Relaxed structures from a DFT study of gaseous AlH2F; name: fluorodihydridoaluminium

They can include metastable forms and fragments. An ion may have rearranged or come apart. Learned potentials proposed many of the starting structures.

The cation of AlH2F (1 Al, 1 F and 2 H atoms, charge +1, doublet), relaxed in ωB97X-D3(BJ):
4
pbc="F F F"
Al -0.071 -0.258 -0.301
H -1.263 0.438 -1.006
H 0.241 1.116 1.224
F 1.092 -1.296 0.082

The anion of AlH2F (1 Al, 1 F and 2 H atoms, charge -1, doublet), relaxed in ωB97X-D3(BJ):
4
pbc="F F F"
Al -0.379 -0.004 -0.153
H 0.543 -0.913 -1.154
H 0.106 1.559 -0.139
F -0.27 -0.643 1.446
